Relaxed crystal structures

InNb6Te3Se5 (P-6), relaxed in r2SCAN:
{"group": "P-6", "cell": {"a": 10.337, "c": 3.551}, "sites": [["In", "1a", 0, 0, 0], ["Nb", "3j", 0.4856, 0.1115, 0], ["Nb", "3k", 0.1022, 0.6053, 0.5], ["Te", "3k", 0.0573, 0.3149, 0.5], ["Se", "1c", "1/3", "2/3", 0], ["Se", "1f", "2/3", "1/3", 0.5], ["Se", "3j", 0.3539, 0.296, 0]]}

Nb2In5 (P4/mbm), relaxed in r2SCAN:
{"group": "P4/mbm", "cell": {"a": 10.094, "c": 2.976}, "sites": [["Nb", "4h", 0.1796, 0.6796, 0.5], ["In", "2d", 0, 0.5, 0], ["In", "8i", 0.0619, 0.2075, 0]]}

TaNb3In10 (Amm2), relaxed in r2SCAN:
{"group": "Amm2", "cell": {"a": 2.968, "b": 14.283, "c": 14.276}, "sites": [["Ta", "2b", 0.5, 0, 0.1796], ["Nb", "2b", 0.5, 0, 0.8205], ["Nb", "4e", 0.5, 0.3204, -0.0003], ["In", "2a", 0, 0, -0.0001], ["In", "2a", 0, 0, 0.5], ["In", "4d", 0, 0.1772, 0.1151], ["In", "4d", 0, 0.1772, 0.8844], ["In", "4d", 0, 0.1151, 0.3226], ["In", "4d", 0, 0.1154, 0.6771]]}

Nb2In4Al (P4/mbm), relaxed in r2SCAN:
{"group": "P4/mbm", "cell": {"a": 9.937, "c": 2.949}, "sites": [["Nb", "4h", 0.1724, 0.6724, 0.5], ["Al", "2d", 0, 0.5, 0], ["In", "8i", 0.0649, 0.2101, 0]]}

Nb2In4Ga (P4/mbm), relaxed in r2SCAN:
{"group": "P4/mbm", "cell": {"a": 9.919, "c": 2.943}, "sites": [["Nb", "4h", 0.1699, 0.6699, 0.5], ["Ga", "2d", 0, 0.5, 0], ["In", "8i", 0.0673, 0.2092, 0]]}

HfNb3In10 (Amm2), relaxed in r2SCAN:
{"group": "Amm2", "cell": {"a": 2.999, "b": 14.351, "c": 14.331}, "sites": [["Hf", "2b", 0.5, 0, 0.18], ["Nb", "2b", 0.5, 0, 0.8179], ["Nb", "4e", 0.5, 0.3208, -0.0013], ["In", "2a", 0, 0, 0.9965], ["In", "2a", 0, 0, 0.4974], ["In", "4d", 0, 0.1793, 0.112], ["In", "4d", 0, 0.1768, 0.8843], ["In", "4d", 0, 0.1179, 0.3232], ["In", "4d", 0, 0.1143, 0.6751]]}

ZrNb3In10 (Amm2), relaxed in r2SCAN:
{"group": "Amm2", "cell": {"a": 3.007, "b": 14.36, "c": 14.354}, "sites": [["Zr", "2b", 0.5, 0, 0.18], ["Nb", "2b", 0.5, 0, 0.8174], ["Nb", "4e", 0.5, 0.3208, 0.9991], ["In", "2a", 0, 0, 0.9957], ["In", "2a", 0, 0, 0.4974], ["In", "4d", 0, 0.1797, 0.1118], ["In", "4d", 0, 0.1767, 0.8845], ["In", "4d", 0, 0.1184, 0.324], ["In", "4d", 0, 0.1141, 0.6751]]}

TiNb3In10 (Amm2), relaxed in r2SCAN:
{"group": "Amm2", "cell": {"a": 2.988, "b": 14.268, "c": 14.208}, "sites": [["Ti", "2b", 0.5, 0, 0.1796], ["Nb", "2b", 0.5, 0, 0.8195], ["Nb", "4e", 0.5, 0.3204, -0.0013], ["In", "2a", 0, 0, 0.0009], ["In", "2a", 0, 0, 0.4969], ["In", "4d", 0, 0.1773, 0.1141], ["In", "4d", 0, 0.1769, 0.8848], ["In", "4d", 0, 0.1155, 0.3202], ["In", "4d", 0, 0.1147, 0.6757]]}

ZrNb7In20 (Pmm2), relaxed in r2SCAN:
{"group": "Pmm2", "cell": {"a": 2.991, "b": 14.317, "c": 14.313}, "sites": [["Zr", "1c", 0.5, 0, 0.1804], ["Nb", "1c", 0.5, 0, 0.8178], ["Nb", "1d", 0.5, 0.5, 0.6794], ["Nb", "1d", 0.5, 0.5, 0.3205], ["Nb", "2h", 0.5, 0.3216, 1], ["Nb", "2h", 0.5, 0.1804, 0.5003], ["In", "1a", 0, 0, 0.9953], ["In", "1a", 0, 0, 0.4995], ["In", "1b", 0, 0.5, 0.5008], ["In", "1b", 0, 0.5, 0.9986], ["In", "2g", 0, 0.1796, 0.1116], ["In", "2g", 0, 0.1785, 0.883], ["In", "2g", 0, 0.1188, 0.3255], ["In", "2g", 0, 0.1159, 0.6765], ["In", "2g", 0, 0.3228, 0.6162], ["In", "2g", 0, 0.3243, 0.3868], ["In", "2g", 0, 0.3849, 0.8219], ["In", "2g", 0, 0.3864, 0.1766]]}

ZrNb7In20 (Amm2), relaxed in r2SCAN:
{"group": "Amm2", "cell": {"a": 5.988, "b": 14.31, "c": 14.305}, "sites": [["Zr", "2a", 0, 0, 0.1802], ["Nb", "2b", 0.5, 0, 0.179], ["Nb", "2a", 0, 0, 0.8192], ["Nb", "2b", 0.5, 0, 0.8186], ["Nb", "4d", 0, 0.3204, 0.9995], ["Nb", "4e", 0.5, 0.3208, 0.9997], ["In", "4c", 0.2528, 0, 0.9978], ["In", "4c", 0.2498, 0, 0.4987], ["In", "8f", 0.2518, 0.1784, 0.1135], ["In", "8f", 0.2502, 0.177, 0.8846], ["In", "8f", 0.2522, 0.1169, 0.3233], ["In", "8f", 0.2498, 0.1147, 0.6762]]}

ZrNb7In20 (Cmcm), relaxed in r2SCAN:
{"group": "Cmcm", "cell": {"a": 14.307, "b": 14.301, "c": 11.982}, "sites": [["Zr", "4c", 0, 0.1814, 0.25], ["Nb", "4c", 0, 0.8204, 0.25], ["Nb", "8f", 0, 0.1802, 0.9971], ["Nb", "8g", 0.3205, -0.0001, 0.25], ["Nb", "8e", 0.3207, 0, 0], ["In", "8f", 0, 0.9996, 0.1237], ["In", "8f", 0, 0.4994, 0.1251], ["In", "16h", 0.1782, 0.1144, 0.1237], ["In", "16h", 0.1771, 0.8856, 0.1254], ["In", "16h", 0.1167, 0.3238, 0.1233], ["In", "16h", 0.1148, 0.6767, 0.1256]]}
